Relaxed structures: P3121 IrGe4(10-11) on Pa-3 MgSe2(100)

2 cells of IrGe4(10-11) on 3 of MgSe2(100), with [1-210] along [010]; the film is strained by +3.8% and +2.2% in the plane and −1.7% along its normal. The learned potential PET-MAD placed the film on the substrate, for up to three pairs of terminations. DFT then relaxed up to 6 Å on each side of the interface, with the rest of the substrate held and the rest of the film rigid, and the same atoms of each slab alone.

The interface (72 Ge, 18 Ir, 36 Mg and 72 Se atoms), relaxed in r2SCAN+rVV10:
198
Lattice="6.4411 0 0 0 19.3233 0 0 0 44.8" pbc="T T F"
Se 5.731 0.814 6.781
Se 3.928 4.031 6.777
Se 5.731 7.255 6.781
Se 3.928 10.472 6.777
Se 5.731 13.696 6.781
Se 3.928 16.913 6.777
Mg 3.337 0.027 7.707
Mg 6.322 3.251 7.708
Mg 3.337 6.468 7.707
Mg 6.322 9.692 7.708
Mg 3.337 12.909 7.707
Mg 6.322 16.133 7.708
Se 2.534 2.607 8.098
Se 0.686 5.831 8.101
Se 2.534 9.049 8.098
Se 0.686 12.272 8.101
Se 2.534 15.489 8.098
Se 0.686 18.713 8.101
Se 5.732 2.509 10.132
Se 3.929 5.727 10.133
Se 5.732 8.95 10.132
Se 3.929 12.168 10.133
Se 5.732 15.391 10.132
Se 3.929 18.609 10.133
Mg 3.185 3.2 10.724
Mg 0.034 6.424 10.728
Mg 3.185 9.642 10.724
Mg 0.034 12.865 10.728
Mg 3.185 16.083 10.724
Mg 0.034 19.306 10.728
Se 2.534 0.686 11.452
Se 0.686 3.907 11.452
Se 2.534 7.127 11.452
Se 0.686 10.348 11.452
Se 2.534 13.568 11.452
Se 0.686 16.789 11.452
Se 5.755 0.686 13.301
Se 3.907 3.907 13.301
Se 5.755 7.127 13.301
Se 3.907 10.348 13.301
Se 5.755 13.568 13.301
Se 3.907 16.789 13.301
Mg 3.22 0 13.987
Mg 0 3.22 13.987
Mg 3.22 6.441 13.987
Mg 0 9.662 13.987
Mg 3.22 12.882 13.987
Mg 0 16.103 13.987
Se 2.534 2.534 14.673
Se 0.686 5.755 14.673
Se 2.534 8.976 14.673
Se 0.686 12.196 14.673
Se 2.534 15.417 14.673
Se 0.686 18.637 14.673
Se 5.755 2.534 16.521
Se 3.907 5.755 16.521
Se 5.755 8.976 16.521
Se 3.907 12.196 16.521
Se 5.755 15.417 16.521
Se 3.907 18.637 16.521
Mg 0 0 17.207
Mg 3.22 3.22 17.207
Mg 0 6.441 17.207
Mg 3.22 9.662 17.207
Mg 0 12.882 17.207
Mg 3.22 16.103 17.207
Se 2.534 0.686 17.893
Se 0.686 3.907 17.893
Se 2.534 7.127 17.893
Se 0.686 10.348 17.893
Se 2.534 13.568 17.893
Se 0.686 16.789 17.893
Se 5.824 0.685 19.746
Se 3.953 3.89 19.668
Se 5.74 7.13 19.717
Se 3.95 16.769 19.693
Se 3.79 10.363 19.82
Se 5.725 13.581 19.762
Mg 3.291 19.276 20.319
Mg 0.028 3.236 20.39
Mg 0.052 16.079 20.417
Mg 3.28 6.412 20.516
Mg 6.319 9.677 20.452
Mg 3.173 12.939 20.471
Se 2.585 2.486 20.998
Se 0.719 5.787 21.075
Se 2.359 8.959 21.122
Se 0.761 18.601 21.084
Se 0.621 12.203 21.159
Se 2.609 15.51 21.208
Se 5.885 2.402 22.943
Se 4.084 18.645 22.862
Se 3.877 5.717 22.977
Se 5.343 8.853 23.044
Se 5.663 15.553 23.029
Se 3.815 12.202 23.067
Mg 3.444 3.335 23.359
Mg 6.237 6.448 23.493
Mg 6.278 13.043 23.623
Mg 0.127 19.266 23.645
Mg 2.953 9.522 23.72
Se 2.685 0.81 24.037
Se 0.897 3.948 23.991
Se 2.381 13.887 23.997
Mg 3.382 16.392 24.103
Se 0.678 16.781 24.501
Se 0.789 10.771 24.557
Se 1.963 7.221 24.878
Ge 5.526 9.21 25.578
Ge 2.487 18.929 26.178
Ge 4.976 2.046 26.417
Ge 4.651 12.867 26.406
Ge 1.186 3.329 26.457
Ge 1.817 11.658 26.516
Ge 2.713 14.594 26.532
Ge 5.728 5.107 26.632
Ir 0.315 7.373 26.892
Ge 5.928 15.979 26.881
Ir 3.583 16.902 26.952
Ir 0.549 0.895 27.102
Ir 3.565 3.937 27.148
Ge 2.745 6.352 27.082
Ir 3.907 10.524 27.101
Ir 0.452 13.631 27.194
Ge 1.629 9.296 27.846
Ge 4.867 18.907 27.825
Ge 4.517 8.153 27.905
Ge 1.172 17.636 27.979
Ge 2.861 1.578 28.051
Ge 6.135 11.202 28.065
Ge 0.307 6.214 29.127
Ge 2.114 4.12 29.214
Ge 5.072 4.127 29.232
Ge 5.365 13.783 29.178
Ge 3.529 15.811 29.165
Ge 0.187 2.053 29.273
Ge 3.443 11.674 29.268
Ge 1.881 13.789 29.265
Ge 2.799 6.476 30.326
Ge 6.008 16.122 30.31
Ge 1.383 9.606 30.392
Ge 4.577 19.268 30.41
Ge 4.832 8.474 30.465
Ge 1.62 18.142 30.471
Ge 2.726 1.781 30.707
Ge 5.955 11.463 30.684
Ir 3.599 4.166 31.312
Ir 0.379 13.828 31.312
Ir 0.535 7.332 31.385
Ir 3.756 16.993 31.385
Ir 0.376 0.834 31.456
Ir 3.597 10.495 31.456
Ge 5.916 3.204 31.968
Ge 2.695 12.866 31.968
Ge 1.343 5.026 32.309
Ge 4.856 6.177 32.266
Ge 4.564 14.688 32.309
Ge 1.636 15.838 32.266
Ge 2.795 8.168 32.425
Ge 6.016 17.829 32.425
Ge 1.815 0.933 33.559
Ge 5.283 0.911 33.559
Ge 3.407 2.974 33.551
Ge 0.244 8.579 33.557
Ge 2.062 10.572 33.559
Ge 5.036 10.595 33.559
Ge 0.187 12.636 33.551
Ge 3.465 18.241 33.557
Ge 6.021 3.429 34.635
Ge 2.801 13.091 34.635
Ge 1.655 5.378 34.812
Ge 4.876 15.04 34.812
Ge 4.595 6.497 34.864
Ge 1.375 16.159 34.864
Ge 2.774 8.311 35.394
Ge 5.995 17.972 35.394
Ir 0.333 1.089 35.61
Ir 3.553 10.75 35.61
Ir 0.406 7.366 35.723
Ir 3.627 17.028 35.723
Ir 3.803 4.175 35.764
Ir 0.583 13.837 35.764
Ge 2.623 0.001 36.25
Ge 5.843 9.663 36.25
Ge 4.481 1.817 36.45
Ge 1.524 3.206 36.487
Ge 1.261 11.479 36.45
Ge 4.745 12.867 36.487
Ge 6.071 5.15 36.919
Ge 2.85 14.812 36.919
Ge 3.561 5.626 37.846
Ge 1.866 7.608 37.837
Ge 0.341 15.288 37.846
Ge 5.087 17.27 37.837
Ge 3.568 9.647 37.99
Ge 0.347 19.308 37.99
Ge 5.667 7.646 38.109
Ge 2.446 17.307 38.109

The strained slab of P3121 IrGe4(10-11) alone (72 Ge and 18 Ir atoms), relaxed in r2SCAN+rVV10:
90
Lattice="6.4411 0 0 0 19.3233 0 0 0 25.6" pbc="T T F"
Ge 5.956 9.465 6.789
Ge 2.735 19.127 6.789
Ge 4.813 1.823 6.996
Ge 1.592 11.485 6.996
Ge 1.252 3.232 7.192
Ge 4.472 12.894 7.191
Ge 5.752 5.085 7.337
Ge 2.531 14.746 7.337
Ir 0.581 0.883 7.808
Ir 0.358 7.264 7.801
Ir 3.801 10.545 7.808
Ir 3.579 16.926 7.801
Ir 3.59 3.909 7.864
Ge 2.666 6.279 7.936
Ir 0.369 13.57 7.864
Ge 5.886 15.941 7.936
Ge 4.484 8.1 8.547
Ge 1.264 17.761 8.547
Ge 1.712 9.23 8.586
Ge 4.932 18.892 8.586
Ge 2.873 1.598 8.791
Ge 6.094 11.26 8.791
Ge 0.167 2.017 9.942
Ge 2.102 4.135 9.912
Ge 5.056 4.051 9.913
Ge 0.285 6.089 9.924
Ge 3.388 11.678 9.942
Ge 1.835 13.713 9.913
Ge 5.323 13.797 9.912
Ge 3.505 15.751 9.924
Ge 2.855 6.501 10.958
Ge 6.075 16.163 10.958
Ge 4.855 8.483 11.112
Ge 1.381 9.609 11.11
Ge 1.635 18.145 11.112
Ge 4.602 19.27 11.11
Ge 2.752 1.766 11.406
Ge 5.973 11.428 11.406
Ir 3.624 4.17 11.994
Ir 0.403 13.831 11.994
Ir 0.401 0.838 12.139
Ir 0.56 7.335 12.067
Ir 3.621 10.499 12.139
Ir 3.781 16.997 12.067
Ge 5.94 3.208 12.65
Ge 2.72 12.87 12.65
Ge 4.881 6.181 12.948
Ge 1.66 15.842 12.948
Ge 1.368 5.03 12.991
Ge 4.588 14.691 12.991
Ge 2.819 8.172 13.107
Ge 6.04 17.833 13.107
Ge 1.839 0.937 14.241
Ge 5.307 0.914 14.241
Ge 3.432 2.978 14.233
Ge 0.268 8.583 14.239
Ge 2.087 10.576 14.241
Ge 5.06 10.599 14.241
Ge 0.211 12.64 14.233
Ge 3.489 18.245 14.239
Ge 6.046 3.433 15.317
Ge 2.825 13.095 15.317
Ge 1.68 5.382 15.494
Ge 4.62 6.501 15.546
Ge 4.9 15.044 15.494
Ge 1.399 16.163 15.546
Ge 2.799 8.315 16.076
Ge 6.019 17.976 16.076
Ir 0.357 1.093 16.292
Ir 3.578 10.754 16.292
Ir 3.828 4.179 16.446
Ir 0.43 7.37 16.405
Ir 0.607 13.841 16.446
Ir 3.651 17.032 16.405
Ge 2.647 0.005 16.931
Ge 5.868 9.667 16.931
Ge 4.505 1.821 17.132
Ge 1.285 11.483 17.132
Ge 1.548 3.21 17.169
Ge 4.769 12.871 17.169
Ge 6.095 5.154 17.601
Ge 2.874 14.816 17.601
Ge 3.586 5.63 18.528
Ge 1.891 7.612 18.518
Ge 0.365 15.292 18.528
Ge 5.111 17.274 18.518
Ge 3.592 9.651 18.672
Ge 0.372 19.312 18.672
Ge 5.691 7.649 18.791
Ge 2.471 17.311 18.791

The interface (72 Ge, 18 Ir, 36 Mg and 72 Se atoms), relaxed in r2SCAN+rVV10:
198
Lattice="6.4411 0 0 0 19.3233 0 0 0 44.8" pbc="T T F"
Se 5.731 0.814 6.697
Se 3.928 4.031 6.693
Se 5.731 7.255 6.697
Se 3.928 10.472 6.693
Se 5.731 13.696 6.697
Se 3.928 16.913 6.693
Mg 3.337 0.027 7.623
Mg 6.322 3.251 7.623
Mg 3.337 6.468 7.623
Mg 6.322 9.692 7.623
Mg 3.337 12.909 7.623
Mg 6.322 16.133 7.623
Se 2.534 2.607 8.014
Se 0.686 5.831 8.017
Se 2.534 9.049 8.014
Se 0.686 12.272 8.017
Se 2.534 15.489 8.014
Se 0.686 18.713 8.017
Se 5.732 2.509 10.048
Se 3.929 5.727 10.049
Se 5.732 8.95 10.048
Se 3.929 12.168 10.049
Se 5.732 15.391 10.048
Se 3.929 18.609 10.049
Mg 3.185 3.2 10.64
Mg 0.034 6.424 10.643
Mg 3.185 9.642 10.64
Mg 0.034 12.865 10.643
Mg 3.185 16.083 10.64
Mg 0.034 19.306 10.643
Se 2.534 0.686 11.368
Se 0.686 3.907 11.368
Se 2.534 7.127 11.368
Se 0.686 10.348 11.368
Se 2.534 13.568 11.368
Se 0.686 16.789 11.368
Se 5.755 0.686 13.216
Se 3.907 3.907 13.216
Se 5.755 7.127 13.216
Se 3.907 10.348 13.216
Se 5.755 13.568 13.216
Se 3.907 16.789 13.216
Mg 3.22 0 13.902
Mg 0 3.22 13.902
Mg 3.22 6.441 13.902
Mg 0 9.662 13.902
Mg 3.22 12.882 13.902
Mg 0 16.103 13.902
Se 2.534 2.534 14.588
Se 0.686 5.755 14.588
Se 2.534 8.976 14.588
Se 0.686 12.196 14.588
Se 2.534 15.417 14.588
Se 0.686 18.637 14.588
Se 5.755 2.534 16.437
Se 3.907 5.755 16.437
Se 5.755 8.976 16.437
Se 3.907 12.196 16.437
Se 5.755 15.417 16.437
Se 3.907 18.637 16.437
Mg 0 0 17.123
Mg 3.22 3.22 17.123
Mg 0 6.441 17.123
Mg 3.22 9.662 17.123
Mg 0 12.882 17.123
Mg 3.22 16.103 17.123
Se 2.534 0.686 17.809
Se 0.686 3.907 17.809
Se 2.534 7.127 17.809
Se 0.686 10.348 17.809
Se 2.534 13.568 17.809
Se 0.686 16.789 17.809
Se 5.718 0.674 19.603
Se 5.737 7.113 19.61
Se 3.924 10.38 19.638
Se 3.927 16.849 19.604
Se 3.793 3.931 19.72
Se 5.809 13.636 19.663
Mg 3.293 12.901 20.298
Mg 6.439 16.181 20.334
Mg 3.244 0.045 20.414
Mg 6.289 3.218 20.382
Mg 3.25 6.484 20.439
Mg 6.398 9.622 20.357
Se 2.547 15.446 20.927
Se 2.364 2.53 21.024
Se 0.705 5.769 20.97
Se 2.504 9.069 21.025
Se 0.75 12.214 20.977
Se 0.681 18.707 21.021
Se 5.547 2.741 22.836
Se 5.846 9.045 22.824
Se 4.091 12.381 22.935
Se 5.854 15.494 22.959
Se 3.721 18.85 23.028
Se 3.833 5.78 23.081
Mg 3.326 16.402 23.21
Mg 6.125 0.278 23.323
Mg 6.328 6.604 23.299
Mg 3.424 9.857 23.375
Mg 0.201 12.949 23.438
Mg 3.179 2.031 23.609
Se 2.697 13.98 24.07
Se 0.747 17.059 24.172
Se 2.819 7.519 24.41
Se 0.945 4.457 24.531
Se 0.933 10.752 24.631
Se 1.105 1.112 25.366
Ge 3.928 2.57 26.3
Ge 5.729 4.438 26.325
Ge 3.916 6.525 26.428
Ge 2.363 4.612 26.537
Ge 5.581 14.054 26.474
Ge 2.443 14.154 26.546
Ge 0.687 16.058 26.483
Ge 0.937 12.153 26.554
Ge 0.019 6.987 27.397
Ge 3.334 16.711 27.412
Ge 1.664 0.553 27.656
Ge 5.211 18.599 27.733
Ge 1.911 8.837 27.827
Ge 4.93 10.194 27.83
Ge 6.294 2.317 28.191
Ge 3.13 11.931 28.277
Ir 3.949 1.345 28.547
Ir 0.746 4.706 28.454
Ir 4.185 7.888 28.514
Ir 4.018 14.347 28.464
Ir 0.983 17.53 28.48
Ir 0.741 10.952 28.688
Ge 3.122 3.716 29.032
Ge 6.4 13.421 29.058
Ge 5.271 16.358 29.449
Ge 4.961 5.571 29.458
Ge 2.045 6.662 29.478
Ge 1.791 15.256 29.47
Ge 3.215 18.348 29.631
Ge 6.429 8.624 29.69
Ge 5.414 1.437 30.701
Ge 2.464 1.451 30.715
Ge 0.624 3.49 30.699
Ge 3.862 13.139 30.716
Ge 0.588 18.726 30.721
Ge 3.817 9.102 30.756
Ge 2.205 11.098 30.755
Ge 5.618 11.097 30.752
Ge 3.194 3.861 31.849
Ge 6.415 13.523 31.849
Ge 5.264 5.859 32.004
Ge 1.759 7.001 31.961
Ge 2.043 15.52 32.004
Ge 4.979 16.663 31.961
Ge 6.335 8.825 32.318
Ge 3.114 18.487 32.318
Ir 4.012 1.542 32.814
Ir 0.791 11.203 32.814
Ir 0.948 4.707 32.888
Ir 4.168 14.369 32.888
Ir 4.009 7.871 32.959
Ir 0.788 17.533 32.959
Ge 6.335 0.596 33.511
Ge 3.115 10.258 33.511
Ge 1.764 2.434 33.832
Ge 5.244 3.571 33.807
Ge 4.985 12.095 33.832
Ge 2.023 13.232 33.807
Ge 3.232 5.556 34.013
Ge 0.011 15.218 34.013
Ge 3.799 0.334 34.999
Ge 0.672 5.973 35.015
Ge 2.457 7.944 35.013
Ge 5.465 7.967 35.02
Ge 0.578 9.995 34.999
Ge 3.893 15.635 35.015
Ge 2.244 17.628 35.02
Ge 5.677 17.606 35.013
Ge 0.039 0.819 36.12
Ge 3.259 10.481 36.12
Ge 2.125 2.819 36.357
Ge 4.873 3.951 36.394
Ge 5.346 12.48 36.357
Ge 1.652 13.613 36.394
Ge 3.035 5.769 36.958
Ir 3.968 8.144 37.015
Ge 6.255 15.431 36.958
Ir 0.748 17.805 37.015
Ir 4.221 1.49 37.104
Ir 0.739 4.759 37.115
Ir 1.001 11.152 37.104
Ir 3.959 14.421 37.115
Ge 6.158 6.969 37.593
Ge 2.938 16.631 37.593
Ge 1.645 8.788 37.737
Ge 4.865 18.449 37.737
Ge 1.999 0.545 37.905
Ge 5.219 10.206 37.905
Ge 6.386 2.573 38.147
Ge 3.166 12.234 38.147

The strained slab of P3121 IrGe4(10-11) alone (72 Ge and 18 Ir atoms), relaxed in r2SCAN+rVV10:
90
Lattice="6.4411 0 0 0 19.3233 0 0 0 25.6" pbc="T T F"
Ge 3.178 14.191 6.751
Ge 0.364 16.927 6.762
Ge 3.97 2.439 6.903
Ge 5.946 4.394 6.866
Ge 2.134 4.441 6.959
Ge 0.845 12.509 7.131
Ge 5.71 14.577 7.237
Ge 4 6.02 7.468
Ge 3.008 16.534 7.973
Ge 0.137 7.034 8.15
Ge 5.046 18.412 8.299
Ge 1.978 8.922 8.46
Ge 4.886 10.278 8.534
Ge 1.635 0.614 8.586
Ge 3.077 12.122 8.708
Ge 6.219 2.406 8.753
Ir 3.96 1.342 9.233
Ir 0.796 4.726 9.173
Ir 4.205 7.907 9.159
Ir 0.765 11.029 9.237
Ir 4.038 14.411 9.226
Ir 0.962 17.586 9.213
Ge 3.165 3.783 9.443
Ge 6.402 13.483 9.597
Ge 5.01 5.554 10.114
Ge 2.076 6.691 10.149
Ge 1.773 15.283 10.131
Ge 5.271 16.405 10.127
Ge 0 8.7 10.319
Ge 3.231 18.33 10.273
Ge 2.462 1.508 11.371
Ge 5.42 1.506 11.376
Ge 0.661 3.5 11.376
Ge 3.807 9.149 11.399
Ge 2.194 11.178 11.368
Ge 5.658 11.192 11.377
Ge 3.857 13.199 11.383
Ge 0.576 18.802 11.406
Ge 3.191 3.911 12.513
Ge 6.412 13.573 12.513
Ge 1.755 7.051 12.625
Ge 4.976 16.712 12.625
Ge 5.261 5.908 12.668
Ge 2.04 15.57 12.668
Ge 6.331 8.875 12.982
Ge 3.111 18.537 12.982
Ir 4.009 1.592 13.479
Ir 0.788 11.253 13.479
Ir 0.945 4.757 13.553
Ir 4.006 7.921 13.624
Ir 4.165 14.419 13.553
Ir 0.785 17.583 13.624
Ge 6.332 0.646 14.176
Ge 3.112 10.308 14.176
Ge 1.761 2.483 14.497
Ge 5.24 3.62 14.472
Ge 4.981 12.145 14.497
Ge 2.02 13.282 14.472
Ge 3.229 5.606 14.678
Ge 0.008 15.268 14.678
Ge 3.795 0.384 15.664
Ge 0.669 6.023 15.68
Ge 2.453 7.994 15.678
Ge 5.462 8.017 15.684
Ge 0.575 10.045 15.664
Ge 3.889 15.685 15.68
Ge 2.241 17.678 15.684
Ge 5.674 17.656 15.678
Ge 0.035 0.869 16.784
Ge 3.256 10.53 16.784
Ge 2.122 2.868 17.021
Ge 5.343 12.53 17.021
Ge 4.87 4.001 17.059
Ge 1.649 13.663 17.059
Ge 3.031 5.819 17.623
Ge 6.252 15.48 17.623
Ir 3.965 8.194 17.679
Ir 0.744 17.855 17.679
Ir 4.218 1.54 17.768
Ir 0.735 4.809 17.779
Ir 0.997 11.202 17.768
Ir 3.956 14.471 17.779
Ge 6.155 7.019 18.258
Ge 2.934 16.681 18.258
Ge 1.642 8.837 18.402
Ge 4.862 18.499 18.402
Ge 1.995 0.595 18.57
Ge 5.216 10.256 18.57
Ge 6.383 2.623 18.812
Ge 3.162 12.284 18.812
